Relaxed structures from a DFT study of gaseous WHCl2; name: dichlorohydridotungsten

They can include metastable forms and fragments. An ion may have rearranged or come apart. Learned potentials proposed many of the starting structures.

The neutral form of WHCl2 (2 Cl, 1 H and 1 W atoms, quartet), relaxed in ωB97X-D3(BJ):
4
pbc="F F F"
W -0.026 -0.057 -0.015
H -0.511 -1.599 -0.595
Cl -0.931 1.721 -1.063
Cl 1.468 -0.064 1.672

The cation of WHCl2 (2 Cl, 1 H and 1 W atoms, charge +1, triplet), relaxed in ωB97X-D3(BJ):
4
pbc="F F F"
W -0.048 0.02 0.001
H 1.448 -0.745 -0.015
Cl -0.72 0.287 2.04
Cl -0.68 0.439 -2.026

The anion of WHCl2 (2 Cl, 1 H and 1 W atoms, charge -1, quintet), relaxed in ωB97X-D3(BJ):
4
pbc="F F F"
W -0.024 0.131 -0.018
H -0.302 -1.516 -0.477
Cl -1.182 1.824 -1.255
Cl 1.508 -0.439 1.75
